Relaxed structures from a DFT study of these cases:
- Mg in place of one Rh atom 0.5 Å below the Si-terminated MnP-type RhSi(011) surface; axes b < a < c
- Mg in place of one Rh atom 0.8 Å below the Si-terminated MnP-type RhSi(011) surface; axes b < a < c
- Mg in place of one Rh atom 3.3 Å below the Si-terminated MnP-type RhSi(011) surface; axes b < a < c

They can include metastable forms, forms that only their symmetry keeps from distorting, and reference structures, such as a clean host or a free molecule. Many lattices were held, and may come from another functional. Learned potentials proposed many of the starting structures, and made any amorphous part.

A slab (1 Mg, 31 Rh and 32 Si atoms), relaxed in rev-vdW-DF2 with the first 20 atoms held:
64
Lattice="9.0261 0 0 -2.1576 8.7645 0 0 0 23.6" pbc="T T F"
Si 0.008 1.305 5.5
Si 6.682 4.062 5.5
Si 3.442 5.688 5.5
Si 1.09 8.444 5.5
Rh -0.078 3.615 6.226
Rh 4.418 3.594 6.226
Rh -1.174 7.976 6.226
Rh 3.356 7.998 6.226
Rh 2.271 1.739 6.491
Rh 6.801 1.761 6.491
Rh 1.209 6.143 6.491
Rh 5.705 6.121 6.491
Si 4.537 1.292 7.217
Si 2.185 4.05 7.217
Si -1.054 5.675 7.217
Si 5.619 8.432 7.217
Si 1.077 0.468 8.293
Si 7.751 3.225 8.293
Si 4.511 4.85 8.293
Si 2.159 7.607 8.293
Rh -0.09 7.116 9.05
Rh 5.501 2.734 9.062
Rh 1.013 2.765 9.059
Rh 4.45 7.15 9.053
Rh 3.351 0.876 9.282
Rh 7.893 0.921 9.292
Rh 2.304 5.297 9.286
Rh 6.786 5.258 9.277
Si 5.627 0.442 10.01
Si 3.268 3.185 10.004
Si 0.037 4.824 10.015
Si 6.709 7.569 9.995
Si -0.176 2.364 11.118
Si 5.617 3.981 11.113
Si 3.255 6.739 11.098
Si 0.026 8.367 11.106
Rh 2.085 1.914 11.846
Rh 0.993 6.27 11.84
Rh 5.535 6.287 11.824
Rh 6.577 1.898 11.873
Rh 8.97 0.058 12.032
Rh 4.443 0.03 12.058
Rh 3.375 4.434 12.06
Rh 7.878 4.419 12.067
Si 4.345 2.336 12.826
Si 1.129 3.982 12.833
Si -1.234 6.736 12.805
Si 4.556 8.347 12.797
Si 4.386 5.785 13.878
Si 0.995 1.343 13.962
Si 6.852 3.076 13.973
Si 1.239 7.474 13.982
Rh 7.759 0.881 14.6
Rh 3.403 1.104 14.62
Rh 6.681 5.349 14.632
Rh 2.217 5.233 14.696
Rh 0.002 3.498 14.845
Rh 3.442 7.855 14.826
Rh -1.037 7.869 14.868
Si 5.595 1.352 15.419
Si 2.217 2.987 15.378
Si -0.042 5.795 15.356
Si 5.707 7.38 15.374
Mg 4.692 3.906 15.74

A slab (1 Mg, 31 Rh and 32 Si atoms), relaxed in rev-vdW-DF2 with the first 20 atoms held:
64
Lattice="9.0261 0 0 -2.1576 8.7645 0 0 0 23.6" pbc="T T F"
Si 0.008 1.305 5.5
Si 6.682 4.062 5.5
Si 3.442 5.688 5.5
Si 1.09 8.444 5.5
Rh -0.078 3.615 6.226
Rh 4.418 3.594 6.226
Rh -1.174 7.976 6.226
Rh 3.356 7.998 6.226
Rh 2.271 1.739 6.491
Rh 6.801 1.761 6.491
Rh 1.209 6.143 6.491
Rh 5.705 6.121 6.491
Si 4.537 1.292 7.217
Si 2.185 4.05 7.217
Si -1.054 5.675 7.217
Si 5.619 8.432 7.217
Si 1.077 0.468 8.293
Si 7.751 3.225 8.293
Si 4.511 4.85 8.293
Si 2.159 7.607 8.293
Rh -0.093 7.119 9.042
Rh 5.504 2.733 9.063
Rh 1.016 2.765 9.063
Rh 4.451 7.149 9.056
Rh 3.35 0.877 9.278
Rh 7.898 0.92 9.289
Rh 2.305 5.294 9.295
Rh 6.783 5.261 9.27
Si 5.634 0.447 10.001
Si 3.267 3.182 10.005
Si 0.03 4.827 9.999
Si 6.71 7.576 9.998
Si -0.183 2.38 11.117
Si 5.608 3.995 11.109
Si 3.234 6.749 11.101
Si 0.009 8.38 11.099
Rh 2.08 1.926 11.833
Rh 0.973 6.288 11.83
Rh 5.516 6.31 11.787
Rh 6.581 1.912 11.854
Rh 4.442 0.037 12.032
Rh 8.966 0.071 12.05
Rh 7.866 4.436 12.051
Rh 3.336 4.48 12.066
Si 4.336 2.359 12.783
Si 1.106 4.02 12.829
Si -1.253 6.721 12.793
Si 4.544 8.363 12.776
Si 0.907 1.482 13.949
Si 4.375 5.805 13.892
Si 1.168 7.471 13.936
Si 6.827 3.15 13.976
Rh 3.261 1.02 14.529
Rh 7.68 0.954 14.573
Rh 6.681 5.424 14.585
Rh 4.419 3.584 14.806
Rh 3.362 7.879 14.813
Rh -1.112 7.958 14.78
Rh 0.097 3.677 14.912
Si 5.468 1.475 15.307
Si 5.642 7.456 15.337
Si 2.252 2.878 15.506
Mg 2.361 5.491 15.606
Si -0.318 5.908 15.6

A slab (1 Mg, 31 Rh and 32 Si atoms), relaxed in rev-vdW-DF2 with the first 20 atoms held:
64
Lattice="9.0261 0 0 -2.1576 8.7645 0 0 0 23.6" pbc="T T F"
Si 0.008 1.305 5.5
Si 6.682 4.062 5.5
Si 3.442 5.688 5.5
Si 1.09 8.444 5.5
Rh -0.078 3.615 6.226
Rh 4.418 3.594 6.226
Rh -1.174 7.976 6.226
Rh 3.356 7.998 6.226
Rh 2.271 1.739 6.491
Rh 6.801 1.761 6.491
Rh 1.209 6.143 6.491
Rh 5.705 6.121 6.491
Si 4.537 1.292 7.217
Si 2.185 4.05 7.217
Si -1.054 5.675 7.217
Si 5.619 8.432 7.217
Si 1.077 0.468 8.293
Si 7.751 3.225 8.293
Si 4.511 4.85 8.293
Si 2.159 7.607 8.293
Rh -0.092 7.106 9.029
Rh 4.455 7.153 9.04
Rh 5.503 2.739 9.076
Rh 1.023 2.764 9.069
Rh 3.363 0.866 9.306
Rh 7.911 0.924 9.289
Rh 2.298 5.304 9.282
Rh 6.786 5.254 9.295
Si 5.679 0.462 9.972
Si 3.267 3.18 10.027
Si 0.045 4.827 10.044
Si 6.69 7.557 10.015
Si -0.078 8.333 11.043
Si -0.165 2.353 11.137
Si 5.638 3.966 11.131
Si 3.323 6.692 11.088
Rh 6.539 1.829 11.911
Rh 2.152 1.888 11.875
Rh 5.571 6.262 11.907
Rh 1.046 6.351 11.891
Rh 3.343 4.48 12.036
Rh 8.991 0.066 12.052
Rh 7.91 4.402 12.094
Mg 4.302 0.116 12.227
Si 1.131 3.962 12.873
Si -1.185 6.729 12.874
Si 4.68 8.303 12.858
Si 4.368 2.562 12.962
Si 1.033 1.339 14.016
Si 4.443 5.673 14.04
Si 6.879 3.06 14.055
Si 1.216 7.364 14.169
Rh 7.789 0.854 14.634
Rh 3.376 0.974 14.631
Rh 2.198 5.229 14.692
Rh 6.791 5.36 14.661
Rh 3.474 7.819 14.834
Rh 0.074 3.429 14.915
Rh -1.004 7.862 14.938
Rh 4.626 3.479 15.07
Si 5.601 1.352 15.397
Si 2.337 2.972 15.436
Si 5.753 7.362 15.384
Si -0.042 5.719 15.477
